Relaxed structures from a DFT study of an adlayer of EtCp on Ru(10-15)

They can include metastable forms and reference structures, such as a clean host or a free molecule. Learned potentials proposed many of the starting structures, and made any amorphous part.

A slab (C28H36Ru100), relaxed in rev-vdW-DF2 with the first 50 atoms held:
164
Lattice="14.2115 0 0 -6.4626 11.9131 0 0 0 27.5" pbc="T T F"
Ru 7.378 0.919 6
Ru 6.086 3.301 6
Ru 4.793 5.684 6
Ru 3.501 8.067 6
Ru 2.208 10.449 6
Ru 0.273 0.148 6.134
Ru -1.02 2.53 6.134
Ru -2.312 4.913 6.134
Ru -3.605 7.296 6.134
Ru -4.897 9.678 6.134
Ru 4.793 1.058 6.803
Ru 3.501 3.441 6.803
Ru 2.208 5.824 6.803
Ru 0.916 8.206 6.803
Ru -0.377 10.589 6.803
Ru 11.899 0.287 6.937
Ru 10.607 2.67 6.937
Ru 9.314 5.053 6.937
Ru 8.022 7.435 6.937
Ru 6.729 9.818 6.937
Ru 2.208 1.198 7.607
Ru 0.916 3.581 7.607
Ru -0.377 5.963 7.607
Ru -1.669 8.346 7.607
Ru -2.962 10.729 7.607
Ru 9.314 0.427 7.741
Ru 8.022 2.81 7.741
Ru 6.729 5.192 7.741
Ru 5.437 7.575 7.741
Ru 4.144 9.957 7.741
Ru -0.377 1.338 8.41
Ru -1.669 3.72 8.41
Ru -2.962 6.103 8.41
Ru -4.254 8.485 8.41
Ru -5.547 10.868 8.41
Ru 6.729 0.567 8.544
Ru 5.437 2.949 8.544
Ru 4.144 5.332 8.544
Ru 2.852 7.714 8.544
Ru 1.559 10.097 8.544
Ru 11.25 1.477 9.214
Ru 9.957 3.86 9.214
Ru 8.665 6.242 9.214
Ru 7.372 8.625 9.214
Ru 6.08 11.008 9.214
Ru 4.144 0.706 9.348
Ru 2.852 3.089 9.348
Ru 1.559 5.471 9.348
Ru 0.267 7.854 9.348
Ru -1.026 10.237 9.348
Ru 8.671 1.626 10.012
Ru 7.383 4.003 10.013
Ru 6.084 6.387 10.005
Ru 4.787 8.762 10.018
Ru 3.499 11.148 10.003
Ru 1.575 0.849 10.136
Ru 0.277 3.232 10.116
Ru -1.019 5.616 10.124
Ru -2.304 7.996 10.119
Ru -3.6 10.385 10.134
Ru 6.086 1.761 10.764
Ru 4.788 4.144 10.785
Ru 3.501 6.52 10.771
Ru 2.205 8.906 10.787
Ru 0.911 11.286 10.767
Ru 13.184 0.983 10.928
Ru 9.311 8.133 10.933
Ru 11.886 3.355 10.951
Ru 10.588 5.756 10.963
Ru 8.007 10.506 10.951
Ru 2.181 4.272 11.634
Ru 0.861 6.642 11.601
Ru -1.701 11.418 11.635
Ru 10.588 1.111 11.708
Ru 3.476 1.885 11.651
Ru 9.301 3.509 11.713
Ru 7.993 5.882 11.722
Ru 6.706 8.273 11.697
Ru -0.406 9.038 11.653
Ru 5.409 10.643 11.703
Ru 0.904 2.043 12.319
Ru -0.415 4.427 12.322
Ru -1.693 6.771 12.332
Ru -2.962 9.18 12.316
Ru -4.287 11.549 12.342
Ru 2.813 10.781 12.445
Ru 7.977 1.256 12.489
Ru 6.665 3.655 12.459
Ru 5.412 5.984 12.455
Ru 4.127 8.399 12.566
Ru 11.307 4.59 13.092
Ru 8.726 9.301 13.13
Ru 7.402 11.782 13.131
Ru 12.597 2.207 13.159
Ru 4.167 3.817 13.209
Ru 2.838 6.144 13.231
Ru 10.006 6.974 13.178
Ru 1.55 8.549 13.245
Ru 5.437 1.456 13.284
Ru 0.247 10.95 13.262
C 8.196 1.614 14.633
H 9.111 2.199 14.727
C 4.585 7.67 14.748
C 3.995 8.975 14.75
C 8.14 0.184 14.876
H 7.698 6.231 14.913
H 5.654 7.487 14.861
H 4.566 9.894 14.888
C 6.878 2.144 14.987
C 8.456 7.012 14.97
C 8.168 8.447 15.033
H 2.565 11.481 15.023
C 0.066 0.765 15.115
C 11.956 0.934 15.103
C -0.341 2.184 15.106
H -1.212 6.671 15.109
C 2.566 8.834 15.104
H -1.867 9.095 15.116
C 6.602 11.893 15.138
H 3.325 0.25 15.17
H 10.906 0.656 15.177
C 3.578 6.665 15.151
C 2.317 7.404 15.236
C -4.775 9.111 15.218
C 12.447 2.268 15.304
H 0.35 3.01 15.278
H 6.711 3.19 15.255
C 9.825 6.797 15.338
C -3.738 8.074 15.332
H 7.195 8.847 15.322
C 0.354 11.742 15.319
C 6.028 1.071 15.411
H -2.156 4.372 15.401
H 1.039 0.445 15.483
H 2.457 4.068 15.51
H 10.62 3.331 15.635
H -4.635 10.103 15.648
H 6.506 10.887 15.55
H 4.797 4.989 15.69
H 10.253 5.861 15.692
H 1.439 7.002 15.738
H 2.048 9.563 15.731
C -2.353 8.39 15.818
C 11.691 3.432 15.879
H 0.128 10.855 15.919
C 3.937 5.55 16.111
C -1.437 7.197 16.055
C 3.741 0.229 16.192
H 4.45 2.273 16.177
C 4.855 1.262 16.338
C 2.793 4.585 16.427
H -2.346 11.126 16.375
H -0.485 7.537 16.489
H -1.883 6.476 16.756
H -2.471 8.946 16.769
H 2.933 0.425 16.914
H 1.925 5.113 16.852
H 4.301 6.005 17.055
H 3.109 3.826 17.157
H 5.237 1.239 17.379
C 11.862 3.555 17.401
H -1.293 3.71 17.664
H 11.28 4.401 17.797
H 11.517 2.638 17.902

A slab (C28H36Ru100), relaxed in rev-vdW-DF2 with the first 50 atoms held:
164
Lattice="14.2115 0 0 -6.4626 11.9131 0 0 0 27.5" pbc="T T F"
Ru 7.378 0.919 6
Ru 6.086 3.301 6
Ru 4.793 5.684 6
Ru 3.501 8.067 6
Ru 2.208 10.449 6
Ru 0.273 0.148 6.134
Ru -1.02 2.53 6.134
Ru -2.312 4.913 6.134
Ru -3.605 7.296 6.134
Ru -4.897 9.678 6.134
Ru 4.793 1.058 6.803
Ru 3.501 3.441 6.803
Ru 2.208 5.824 6.803
Ru 0.916 8.206 6.803
Ru -0.377 10.589 6.803
Ru 11.899 0.287 6.937
Ru 10.607 2.67 6.937
Ru 9.314 5.053 6.937
Ru 8.022 7.435 6.937
Ru 6.729 9.818 6.937
Ru 2.208 1.198 7.607
Ru 0.916 3.581 7.607
Ru -0.377 5.963 7.607
Ru -1.669 8.346 7.607
Ru -2.962 10.729 7.607
Ru 9.314 0.427 7.741
Ru 8.022 2.81 7.741
Ru 6.729 5.192 7.741
Ru 5.437 7.575 7.741
Ru 4.144 9.957 7.741
Ru -0.377 1.338 8.41
Ru -1.669 3.72 8.41
Ru -2.962 6.103 8.41
Ru -4.254 8.485 8.41
Ru -5.547 10.868 8.41
Ru 6.729 0.567 8.544
Ru 5.437 2.949 8.544
Ru 4.144 5.332 8.544
Ru 2.852 7.714 8.544
Ru 1.559 10.097 8.544
Ru 11.25 1.477 9.214
Ru 9.957 3.86 9.214
Ru 8.665 6.242 9.214
Ru 7.372 8.625 9.214
Ru 6.08 11.008 9.214
Ru 4.144 0.706 9.348
Ru 2.852 3.089 9.348
Ru 1.559 5.471 9.348
Ru 0.267 7.854 9.348
Ru -1.026 10.237 9.348
Ru 8.673 1.619 10.005
Ru 7.378 4.01 10.008
Ru 6.082 6.382 10.027
Ru 4.793 8.768 10.013
Ru 3.497 11.15 10.022
Ru 1.565 0.855 10.127
Ru 0.272 3.228 10.127
Ru -1.014 5.62 10.115
Ru -2.308 8 10.126
Ru -3.6 10.382 10.114
Ru 6.082 1.761 10.782
Ru 4.797 4.145 10.778
Ru 3.497 6.526 10.78
Ru 2.209 8.907 10.77
Ru 0.918 11.291 10.78
Ru 11.891 3.368 10.935
Ru 8.025 10.514 10.936
Ru 13.175 0.974 10.967
Ru 10.593 5.735 10.955
Ru 9.293 8.131 10.953
Ru 3.473 1.886 11.638
Ru 2.155 4.254 11.603
Ru 0.885 6.656 11.636
Ru -0.421 9.031 11.608
Ru -1.693 11.415 11.643
Ru 10.587 1.115 11.703
Ru 9.287 3.499 11.717
Ru 8.013 5.889 11.707
Ru 6.703 8.273 11.716
Ru 5.423 10.649 11.709
Ru 0.879 2.026 12.338
Ru -0.384 4.424 12.307
Ru -1.717 6.811 12.325
Ru -2.989 9.154 12.329
Ru -4.246 11.575 12.306
Ru 7.969 1.278 12.445
Ru 6.71 3.605 12.45
Ru 4.11 8.399 12.451
Ru 5.431 6.015 12.593
Ru 2.817 10.79 12.557
Ru 12.586 2.268 13.141
Ru 10.021 6.978 13.092
Ru 8.708 9.371 13.144
Ru 5.459 1.433 13.205
Ru 4.151 3.762 13.241
Ru 11.313 4.604 13.167
Ru 2.829 6.148 13.225
Ru 1.496 8.563 13.225
Ru 7.435 11.692 13.156
Ru 0.255 11.004 13.274
H 7.95 6.238 14.723
C 2.77 11.401 14.72
H 9.967 0.286 14.829
H 7.845 4.487 14.842
C 5.936 5.478 14.794
C 5.146 6.675 14.777
C 3.102 10.006 14.811
H -3.08 11.807 14.832
H 0.148 5.715 14.908
H 5.566 7.67 14.92
H 4.119 9.626 14.924
C 11.797 2.356 15.145
H 9.615 2.95 15.11
C -1.234 3.19 15.146
C 10.656 3.27 15.096
C 5.02 4.354 15.109
C 3.75 6.358 15.122
C 7.677 9.414 15.09
C 6.93 10.681 15.086
C 1.345 11.564 15.112
H 2.104 2.004 15.224
C -1.67 4.599 15.183
C 7.384 5.422 15.216
C 1.913 9.252 15.203
H 7.554 1.782 15.284
C 11.11 4.609 15.319
C 3.684 4.904 15.25
H 7.232 8.446 15.307
C -5.149 9.733 15.326
C 0.834 10.232 15.328
H 5.858 10.752 15.267
C -6.337 11.737 15.349
H -1.248 6.692 15.35
C -5.029 11.16 15.429
H 11.733 1.342 15.546
H -0.244 2.899 15.501
C -0.749 5.728 15.557
H -0.114 0.823 15.701
H 5.373 3.486 15.673
H 10.507 5.451 15.662
H -4.375 9.043 15.662
C -3.756 11.889 15.714
H 2.867 4.392 15.759
H 3.173 7.01 15.778
H 1.955 8.374 15.849
C 7.334 0.87 15.872
H -0.098 10.014 15.856
H 6.233 0.829 15.97
C 2.535 1.447 16.075
H 3.509 1.905 16.303
H -3.224 11.346 16.519
C 7.526 5.511 16.742
H 1.883 1.576 16.954
H 8.582 5.447 17.045
C -0.317 5.658 17.029
H 7.119 6.462 17.121
H 9.071 1.063 17.186
H 0.23 4.726 17.242
H 6.984 4.693 17.241
C 7.976 0.984 17.263
H 0.346 6.502 17.278
H -1.187 5.697 17.702
H 7.611 1.878 17.792
H 7.743 0.102 17.878

A slab (C28H36Ru100), relaxed in rev-vdW-DF2 with the first 50 atoms held:
164
Lattice="14.2115 0 0 -6.4626 11.9131 0 0 0 27.5" pbc="T T F"
Ru 7.378 0.919 6
Ru 6.086 3.301 6
Ru 4.793 5.684 6
Ru 3.501 8.067 6
Ru 2.208 10.449 6
Ru 0.273 0.148 6.134
Ru -1.02 2.53 6.134
Ru -2.312 4.913 6.134
Ru -3.605 7.296 6.134
Ru -4.897 9.678 6.134
Ru 4.793 1.058 6.803
Ru 3.501 3.441 6.803
Ru 2.208 5.824 6.803
Ru 0.916 8.206 6.803
Ru -0.377 10.589 6.803
Ru 11.899 0.287 6.937
Ru 10.607 2.67 6.937
Ru 9.314 5.053 6.937
Ru 8.022 7.435 6.937
Ru 6.729 9.818 6.937
Ru 2.208 1.198 7.607
Ru 0.916 3.581 7.607
Ru -0.377 5.963 7.607
Ru -1.669 8.346 7.607
Ru -2.962 10.729 7.607
Ru 9.314 0.427 7.741
Ru 8.022 2.81 7.741
Ru 6.729 5.192 7.741
Ru 5.437 7.575 7.741
Ru 4.144 9.957 7.741
Ru -0.377 1.338 8.41
Ru -1.669 3.72 8.41
Ru -2.962 6.103 8.41
Ru -4.254 8.485 8.41
Ru -5.547 10.868 8.41
Ru 6.729 0.567 8.544
Ru 5.437 2.949 8.544
Ru 4.144 5.332 8.544
Ru 2.852 7.714 8.544
Ru 1.559 10.097 8.544
Ru 11.25 1.477 9.214
Ru 9.957 3.86 9.214
Ru 8.665 6.242 9.214
Ru 7.372 8.625 9.214
Ru 6.08 11.008 9.214
Ru 4.144 0.706 9.348
Ru 2.852 3.089 9.348
Ru 1.559 5.471 9.348
Ru 0.267 7.854 9.348
Ru -1.026 10.237 9.348
Ru 8.673 1.62 10.006
Ru 7.378 4.01 10.008
Ru 6.082 6.382 10.027
Ru 4.793 8.768 10.012
Ru 3.497 11.151 10.021
Ru 1.565 0.856 10.128
Ru 0.271 3.228 10.127
Ru -1.014 5.62 10.115
Ru -2.307 8.001 10.127
Ru -3.599 10.383 10.115
Ru 6.08 1.76 10.782
Ru 4.796 4.144 10.777
Ru 3.497 6.525 10.782
Ru 2.21 8.907 10.766
Ru 0.918 11.29 10.779
Ru 11.892 3.368 10.935
Ru 8.025 10.513 10.936
Ru 13.174 0.973 10.968
Ru 10.593 5.735 10.955
Ru 9.294 8.131 10.952
Ru 3.473 1.887 11.638
Ru 2.153 4.254 11.603
Ru 0.885 6.658 11.638
Ru -0.417 9.034 11.611
Ru -1.693 11.416 11.646
Ru 10.585 1.115 11.704
Ru 9.287 3.499 11.718
Ru 8.014 5.89 11.707
Ru 6.702 8.272 11.715
Ru 5.424 10.649 11.709
Ru 0.878 2.025 12.339
Ru -0.384 4.424 12.307
Ru -1.715 6.813 12.325
Ru -2.988 9.156 12.33
Ru -4.249 11.578 12.307
Ru 7.966 1.277 12.447
Ru 4.108 8.4 12.45
Ru 6.708 3.604 12.451
Ru 2.807 10.787 12.546
Ru 5.43 6.016 12.591
Ru 12.582 2.27 13.14
Ru 10.021 6.979 13.092
Ru 8.712 9.373 13.142
Ru 5.456 1.436 13.207
Ru 4.142 3.769 13.237
Ru 11.312 4.605 13.166
Ru 2.831 6.158 13.229
Ru 1.494 8.562 13.23
Ru 7.427 11.691 13.159
Ru 0.256 11.008 13.284
H 7.962 6.13 14.728
C 2.809 11.298 14.719
H 10.065 0.124 14.837
H 7.789 4.383 14.813
C 5.921 5.451 14.802
C 5.189 6.681 14.771
C 3.038 9.88 14.84
H 3.316 0.022 14.862
H 0.184 5.676 14.91
H 5.654 7.656 14.907
H 4.027 9.43 14.948
C 11.761 2.375 15.134
H 9.594 3.018 15.104
C -1.25 3.182 15.147
C 10.64 3.315 15.086
C 4.958 4.369 15.116
C 3.777 6.428 15.111
C 7.726 9.384 15.094
C 6.912 10.608 15.082
C 1.402 11.566 15.114
H 7.751 1.8 15.222
H 1.945 2.09 15.16
C -1.656 4.6 15.185
C 3.644 4.981 15.243
C 7.368 5.328 15.209
C 1.803 9.227 15.243
H 5.832 10.62 15.231
C 11.125 4.642 15.321
H -1.19 6.683 15.348
H 7.338 8.395 15.333
C -5.118 9.786 15.311
C 0.798 10.282 15.358
C -5.083 11.22 15.423
C 7.789 11.716 15.358
H 11.671 1.362 15.532
H -0.271 2.87 15.511
C -0.713 5.709 15.557
H -4.301 9.145 15.643
C 2.611 0.1 15.721
H -0.261 0.783 15.719
H 5.267 3.497 15.7
H 10.542 5.499 15.663
C 7.476 0.922 15.837
H 2.803 4.507 15.751
H 3.223 7.115 15.752
H 6.374 0.96 15.936
H 1.766 8.325 15.858
H -0.148 10.141 15.887
C 2.369 1.57 16.038
H 3.317 2.07 16.286
H -3.324 11.515 16.557
C 7.528 5.377 16.736
H 1.684 1.695 16.892
H 8.583 5.256 17.025
C -0.284 5.632 17.03
H 9.227 1.034 17.142
H 7.168 6.336 17.139
C 8.129 1.032 17.223
H 6.954 4.573 17.223
H 0.24 4.687 17.244
H 0.399 6.459 17.279
H 7.828 1.963 17.725
H -1.153 5.693 17.703
H 7.841 0.185 17.863

A slab (C35H45Ru100), relaxed in rev-vdW-DF2 with the first 50 atoms held:
180
Lattice="14.2115 0 0 -6.4626 11.9131 0 0 0 27.5" pbc="T T F"
Ru 7.378 0.919 6
Ru 6.086 3.301 6
Ru 4.793 5.684 6
Ru 3.501 8.067 6
Ru 2.208 10.449 6
Ru 0.273 0.148 6.134
Ru -1.02 2.53 6.134
Ru -2.312 4.913 6.134
Ru -3.605 7.296 6.134
Ru -4.897 9.678 6.134
Ru 4.793 1.058 6.803
Ru 3.501 3.441 6.803
Ru 2.208 5.824 6.803
Ru 0.916 8.206 6.803
Ru -0.377 10.589 6.803
Ru 11.899 0.287 6.937
Ru 10.607 2.67 6.937
Ru 9.314 5.053 6.937
Ru 8.022 7.435 6.937
Ru 6.729 9.818 6.937
Ru 2.208 1.198 7.607
Ru 0.916 3.581 7.607
Ru -0.377 5.963 7.607
Ru -1.669 8.346 7.607
Ru -2.962 10.729 7.607
Ru 9.314 0.427 7.741
Ru 8.022 2.81 7.741
Ru 6.729 5.192 7.741
Ru 5.437 7.575 7.741
Ru 4.144 9.957 7.741
Ru -0.377 1.338 8.41
Ru -1.669 3.72 8.41
Ru -2.962 6.103 8.41
Ru -4.254 8.485 8.41
Ru -5.547 10.868 8.41
Ru 6.729 0.567 8.544
Ru 5.437 2.949 8.544
Ru 4.144 5.332 8.544
Ru 2.852 7.714 8.544
Ru 1.559 10.097 8.544
Ru 11.25 1.477 9.214
Ru 9.957 3.86 9.214
Ru 8.665 6.242 9.214
Ru 7.372 8.625 9.214
Ru 6.08 11.008 9.214
Ru 4.144 0.706 9.348
Ru 2.852 3.089 9.348
Ru 1.559 5.471 9.348
Ru 0.267 7.854 9.348
Ru -1.026 10.237 9.348
Ru 8.663 1.617 9.994
Ru 7.375 3.999 10.012
Ru 6.074 6.385 10.007
Ru 4.795 8.764 10.003
Ru 3.495 11.143 10.004
Ru 1.566 0.854 10.12
Ru 0.272 3.243 10.132
Ru -1.016 5.613 10.136
Ru -2.315 7.993 10.114
Ru -3.598 10.375 10.127
Ru 6.076 1.759 10.783
Ru 4.779 4.13 10.796
Ru 3.505 6.524 10.771
Ru 2.19 8.895 10.781
Ru 0.891 11.288 10.778
Ru 13.179 0.98 10.925
Ru 11.879 3.367 10.938
Ru 10.598 5.755 10.92
Ru 9.312 8.112 10.931
Ru 8.003 10.521 10.94
Ru 3.47 1.897 11.629
Ru 2.19 4.252 11.64
Ru 0.881 6.667 11.643
Ru -0.407 9.027 11.641
Ru -1.678 11.42 11.617
Ru 10.567 1.116 11.696
Ru 9.281 3.481 11.707
Ru 7.985 5.878 11.713
Ru 6.716 8.245 11.745
Ru 5.443 10.653 11.704
Ru -0.442 4.439 12.334
Ru -1.676 6.804 12.325
Ru 0.895 2 12.356
Ru 5.417 6.022 12.445
Ru -2.992 9.204 12.371
Ru -4.257 11.528 12.352
Ru 7.993 1.28 12.454
Ru 6.665 3.601 12.469
Ru 4.12 8.387 12.544
Ru 2.787 10.791 12.458
Ru 12.535 2.202 13.116
Ru 11.222 4.62 13.111
Ru 8.598 9.287 13.079
Ru 2.834 6.141 13.211
Ru 9.983 6.949 13.158
Ru 7.42 11.76 13.154
Ru 5.474 1.421 13.254
Ru 4.198 3.821 13.341
Ru 1.6 8.544 13.304
Ru 0.242 10.955 13.299
C 4.656 9.854 14.304
C -2.614 10.125 14.333
H 5.727 10.082 14.277
C -3.325 11.439 14.325
C 3.619 10.88 14.418
H 10.31 0.016 14.607
C 4.132 0.569 14.691
C 0.609 1.632 14.675
H 1.684 1.829 14.746
C -0.395 2.694 14.817
H 7.994 5.413 14.777
C 4.118 8.608 14.757
C -1.216 10.365 14.802
H -0.132 3.753 14.871
C 9.052 5.644 14.877
H -3.127 9.349 14.916
C 2.429 10.219 14.922
C 10.092 4.616 14.971
H -4.212 11.464 14.968
C -1.057 11.819 15.008
C 3.562 5.041 15.12
H 3.394 6.159 15.082
C 0.01 0.413 15.248
H 9.861 3.576 15.21
C -2.874 5.311 15.197
C -3.201 6.743 15.249
H 6.842 7.453 15.2
H 4.738 7.828 15.201
C 2.708 8.809 15.191
H 8.846 8.999 15.15
H 3.793 1.424 15.283
H 5.818 5.119 15.303
C 9.586 6.92 15.28
C 12.626 2.108 15.389
H 1.656 10.796 15.433
H 7.272 2.644 15.542
C 4.898 4.56 15.474
H -2.479 7.498 15.545
H -0.68 8.402 15.476
C 12.904 0.742 15.695
H -1.984 4.907 15.681
H -5.877 11.528 15.723
H 6.077 0.285 15.786
H 11.787 2.652 15.822
H 1.553 4.341 15.843
C 8.811 8.091 15.831
C 2.634 4.232 15.875
C -0.714 9.431 15.88
C 7.349 7.773 16.124
H 0.315 9.686 16.148
C 4.748 3.521 16.43
H 1.195 7.812 16.431
H 5.685 10.773 16.418
H 2.81 7.155 16.549
C 2.255 8.101 16.462
H 6.826 8.662 16.506
C 7.234 2.946 16.604
C 3.357 3.326 16.647
H 11.064 0.232 16.676
H 7.579 3.989 16.666
H 9.318 8.458 16.742
C 5.66 11.842 16.681
H 7.261 6.971 16.873
H -2.599 9.242 17.011
H 5.551 1.726 17.241
H 7.953 2.328 17.164
C 5.826 2.795 17.175
C -1.541 9.493 17.175
H 2.929 2.567 17.304
H -1.506 10.507 17.604
C 2.54 8.936 17.72
H 1.945 9.863 17.739
H 3.603 9.223 17.762
H -1.14 8.793 17.926
C 12.696 0.115 18.098
H 7.281 11.696 18.147
H 5.82 3.148 18.225
H 12.663 1.171 18.401
H 2.304 8.365 18.631
H 5.654 11.441 18.826

A slab (C35H45Ru100), relaxed in rev-vdW-DF2 with the first 50 atoms held:
180
Lattice="14.2115 0 0 -6.4626 11.9131 0 0 0 27.5" pbc="T T F"
Ru 7.378 0.919 6
Ru 6.086 3.301 6
Ru 4.793 5.684 6
Ru 3.501 8.067 6
Ru 2.208 10.449 6
Ru 0.273 0.148 6.134
Ru -1.02 2.53 6.134
Ru -2.312 4.913 6.134
Ru -3.605 7.296 6.134
Ru -4.897 9.678 6.134
Ru 4.793 1.058 6.803
Ru 3.501 3.441 6.803
Ru 2.208 5.824 6.803
Ru 0.916 8.206 6.803
Ru -0.377 10.589 6.803
Ru 11.899 0.287 6.937
Ru 10.607 2.67 6.937
Ru 9.314 5.053 6.937
Ru 8.022 7.435 6.937
Ru 6.729 9.818 6.937
Ru 2.208 1.198 7.607
Ru 0.916 3.581 7.607
Ru -0.377 5.963 7.607
Ru -1.669 8.346 7.607
Ru -2.962 10.729 7.607
Ru 9.314 0.427 7.741
Ru 8.022 2.81 7.741
Ru 6.729 5.192 7.741
Ru 5.437 7.575 7.741
Ru 4.144 9.957 7.741
Ru -0.377 1.338 8.41
Ru -1.669 3.72 8.41
Ru -2.962 6.103 8.41
Ru -4.254 8.485 8.41
Ru -5.547 10.868 8.41
Ru 6.729 0.567 8.544
Ru 5.437 2.949 8.544
Ru 4.144 5.332 8.544
Ru 2.852 7.714 8.544
Ru 1.559 10.097 8.544
Ru 11.25 1.477 9.214
Ru 9.957 3.86 9.214
Ru 8.665 6.242 9.214
Ru 7.372 8.625 9.214
Ru 6.08 11.008 9.214
Ru 4.144 0.706 9.348
Ru 2.852 3.089 9.348
Ru 1.559 5.471 9.348
Ru 0.267 7.854 9.348
Ru -1.026 10.237 9.348
Ru 8.673 1.618 10.004
Ru 7.377 4.003 10.004
Ru 6.083 6.385 10.021
Ru 4.787 8.758 10.008
Ru 3.495 11.162 10.012
Ru 1.562 0.846 10.114
Ru 0.274 3.236 10.135
Ru -1.018 5.617 10.114
Ru -2.298 8.001 10.131
Ru -3.598 10.392 10.129
Ru 6.052 1.765 10.777
Ru 4.789 4.146 10.779
Ru 3.491 6.529 10.777
Ru 2.203 8.9 10.761
Ru 0.907 11.283 10.791
Ru 13.164 0.964 10.924
Ru 9.289 8.117 10.919
Ru 7.995 10.514 10.916
Ru 11.886 3.343 10.955
Ru 10.597 5.717 10.954
Ru 3.473 1.872 11.636
Ru 2.149 4.251 11.609
Ru 0.894 6.679 11.647
Ru -0.382 9.047 11.633
Ru -1.674 11.423 11.646
Ru 9.282 3.522 11.712
Ru 8.011 5.872 11.728
Ru 6.7 8.271 11.733
Ru 5.418 10.611 11.703
Ru 10.564 1.1 11.809
Ru 0.853 2.048 12.322
Ru -0.395 4.39 12.329
Ru -1.696 6.794 12.343
Ru -2.991 9.178 12.301
Ru 6.686 3.633 12.443
Ru -4.31 11.548 12.428
Ru 7.915 1.278 12.49
Ru 4.074 8.404 12.462
Ru 2.816 10.73 12.465
Ru 5.416 6.021 12.556
Ru 12.667 2.232 13.145
Ru 10.032 6.987 13.132
Ru 8.638 9.298 13.096
Ru 7.366 11.714 13.138
Ru 5.458 1.432 13.214
Ru 4.141 3.766 13.234
Ru 11.248 4.515 13.224
Ru 2.834 6.153 13.234
Ru 1.575 8.585 13.301
Ru 0.26 10.975 13.339
C 9.648 1.678 13.817
C 10.446 0.458 13.868
H 8.558 1.582 14.225
H 3.491 11.409 14.205
C 10.391 2.788 14.493
C -1.491 7.056 14.48
C 1.989 0.277 14.644
C 11.7 0.788 14.562
H -0.578 7.625 14.629
C -3.88 10.899 14.633
H 2.539 1.215 14.72
C 5.921 5.486 14.74
H -2.805 10.727 14.688
H 7.007 5.444 14.823
C -1.552 5.642 14.812
C 5.162 6.695 14.769
C -2.813 7.62 14.807
H 5.599 7.69 14.858
C 0.577 0.132 15.023
H -0.665 5.029 14.987
C -4.902 9.914 15.02
H 12.235 0.021 15.119
C 11.62 2.15 15.054
H 9.754 3.396 15.148
C 5.027 4.37 15.105
C 3.775 6.375 15.14
H -2.905 8.668 15.077
C 8.061 10.627 15.222
H 4.753 0.72 15.271
C 3.697 4.924 15.295
C -2.865 5.347 15.29
C 10.539 6.563 15.284
C 1.288 8.979 15.44
C 0.235 10.012 15.402
H -0.826 9.766 15.503
H 0.072 0.931 15.561
H -4.669 9.059 15.649
H 5.967 10.154 15.629
H 5.393 3.497 15.652
H 2.55 3.175 15.805
H 1.622 4.672 15.784
H 3.173 7.044 15.759
H 8.559 7.307 15.774
H 1.064 7.957 15.774
C 0.815 11.262 15.799
C 2.486 9.662 15.889
H 7.058 1.486 15.956
H 11.109 4.559 15.993
H 3.456 9.189 16.045
C 2.598 4.244 16.074
H 7.122 8.915 16.061
C 6.969 10.007 16.066
C 2.205 11.001 16.072
H 8.866 5.635 16.207
C 9.33 6.637 16.186
C 5.104 0.644 16.325
C 6.62 0.571 16.399
C 12.265 2.512 16.377
H -1.497 3.515 16.372
H 2.915 11.765 16.393
H 13.102 1.821 16.557
H -1.836 11.661 16.749
H 4.719 1.523 16.863
H 6.916 0.593 17.466
H 10.428 3.064 17.453
C 6.985 10.516 17.514
H 10.883 1.356 17.612
C 11.285 2.38 17.553
C 2.803 4.388 17.589
C 9.69 7.06 17.619
H -4.085 8.07 17.637
H 6.768 11.594 17.564
H 3.76 3.943 17.901
H 2.814 5.448 17.886
H 7.971 10.352 17.976
H 1.995 3.887 18.144
H 10.432 6.372 18.054
H 6.229 9.993 18.12
H 8.8 7.061 18.265
H 11.786 2.604 18.506
